Relaxed structures: Pm-3m ZrRh3(100) on Pm-3m BaMoO3(100)

1 cell of ZrRh3(100) on 1 of BaMoO3(100), with [001] along [010]; the film is strained by +2.8% and +2.8% in the plane and −2.7% along its normal. The learned potential PET-MAD placed the film on the substrate, for up to three pairs of terminations. DFT then relaxed up to 6 Å on each side of the interface, with the rest of the substrate held and the rest of the film rigid, and the same atoms of each slab alone.

The interface (3 Ba, 3 Mo, 9 O, 9 Rh and 3 Zr atoms), relaxed in r2SCAN+rVV10:
27
Lattice="4.0299 0 0 0 4.0299 0 0 0 35.84" pbc="T T F"
O 2.015 2.011 7.131
Ba 0.002 4.027 7.213
O 0.001 2.013 9.125
Mo 2.015 2.013 9.141
O 2.018 4.027 9.123
O 2.017 2.016 11.176
Ba 4.027 4.026 11.179
Mo 2.014 2.014 13.196
O 4.029 2.014 13.197
O 2.015 4.029 13.197
O 2.015 2.015 15.227
Ba 0 4.029 15.279
O 0.001 2.015 17.224
O 2.015 0 17.28
Mo 2.016 2.015 17.305
Rh 0.001 2.015 19.248
Zr 2.016 0 19.486
Rh 0.001 0 21.229
Rh 2.016 2.015 21.23
Zr 2.016 0.001 23.149
Rh 0.001 2.015 23.178
Rh 0.001 0 25.037
Rh 2.016 2.017 25.037
Zr 2.017 0.003 26.943
Rh 0.002 2.015 26.972
Rh 2.017 2.017 28.713
Rh 0.003 4.025 28.713

The strained slab of Pm-3m ZrRh3(100) alone (9 Rh and 3 Zr atoms), relaxed in r2SCAN+rVV10:
12
Lattice="4.0299 0 0 0 4.0299 0 0 0 22.4" pbc="T T F"
Zr 2.016 0.004 6.62
Rh 0.001 2.019 6.562
Rh 0.001 0.004 8.386
Rh 2.016 2.019 8.386
Zr 2.016 0.004 10.284
Rh 0.001 2.019 10.365
Rh 0 0.003 12.191
Rh 2.016 2.02 12.191
Zr 2.017 0.006 14.097
Rh 0.001 2.019 14.126
Rh 2.017 2.02 15.867
Rh 0.003 4.029 15.867

The interface (3 Ba, 3 Mo, 9 O, 9 Rh and 3 Zr atoms), relaxed in r2SCAN+rVV10:
27
Lattice="4.0299 0 0 0 4.0299 0 0 0 34.56" pbc="T T F"
O 2.015 2.011 6.515
Ba 0.002 4.027 6.597
O 0.001 2.013 8.508
Mo 2.015 2.013 8.525
O 2.018 4.027 8.507
O 2.017 2.016 10.56
Ba 4.027 4.026 10.563
O 0 2.014 12.573
Mo 2.015 2.014 12.589
O 2.015 4.029 12.573
O 2.015 2.014 14.616
Ba 0 0 14.654
O 2.015 0 16.492
O 0 2.016 16.492
Mo 2.015 2.016 16.707
Rh 2.015 0.004 18.564
Rh 4.029 2.018 18.564
Zr 0 0.003 20.456
Rh 2.015 2.017 20.483
Rh 2.014 0.002 22.357
Rh 0 2.018 22.357
Zr 4.027 0.003 24.236
Rh 2.017 2.018 24.256
Rh 2.014 0.001 26.176
Rh 0.001 2.016 26.176
Zr 0 0.001 27.949
Rh 2.017 2.015 28.024

The strained slab of Pm-3m ZrRh3(100) alone (9 Rh and 3 Zr atoms), relaxed in r2SCAN+rVV10:
12
Lattice="4.0299 0 0 0 4.0299 0 0 0 22.4" pbc="T T F"
Rh 2.017 0.005 6.498
Rh 0.002 2.023 6.498
Zr 0.001 0.007 8.297
Rh 2.017 2.022 8.32
Rh 2.016 0.007 10.212
Rh 0.002 2.022 10.212
Zr 4.029 0.007 12.08
Rh 2.018 2.022 12.1
Rh 2.016 0.005 14.02
Rh 0.002 2.02 14.021
Zr 0.002 0.005 15.793
Rh 2.018 2.019 15.868

The interface (3 Ba, 3 Mo, 9 O, 9 Rh and 3 Zr atoms), relaxed in r2SCAN+rVV10:
27
Lattice="4.0299 0 0 0 4.0299 0 0 0 35.84" pbc="T T F"
O 0.001 2.014 7.043
O 2.017 4.027 7.041
Mo 2.016 2.017 7.128
Ba 4.028 4.029 8.996
O 2.017 2.012 9.061
O 0.001 2.014 11.078
Mo 2.015 2.015 11.09
O 2.018 4.029 11.077
Ba 0.001 0 13.095
O 2.016 2.015 13.063
O 2.016 0 15.101
O 0.001 2.015 15.101
Mo 2.016 2.015 15.124
Ba 0.001 0 17.028
O 2.017 2.015 17.274
Zr 2.017 2.016 19.415
Rh 0.002 0.001 19.674
Rh 2.017 0.001 21.384
Rh 0.002 2.016 21.384
Zr 2.017 2.016 23.258
Rh 0.003 0.001 23.367
Rh 2.018 0.002 25.18
Rh 0.002 2.015 25.179
Rh 0.003 0.001 27.114
Zr 2.019 2.018 27.085
Rh 2.019 0.002 28.855
Rh 0.005 2.01 28.855

The slab of Pm-3m BaMoO3(100) alone (3 Ba, 3 Mo and 9 O atoms), relaxed in r2SCAN+rVV10:
15
Lattice="4.0299 0 0 0 4.0299 0 0 0 24" pbc="T T F"
O 0.001 2.014 6.964
Mo 2.016 2.017 7.049
O 2.017 4.027 6.962
Ba 4.028 4.029 8.917
O 2.017 2.012 8.982
O 0.001 2.014 10.999
Mo 2.015 2.015 11.011
O 2.018 4.029 10.998
Ba 0.001 0 13.002
O 2.015 2.015 12.98
O 2.016 0 15.052
O 0.001 2.015 15.052
Mo 2.016 2.015 15.054
Ba 0 4.029 17.009
O 2.016 2.015 17.071
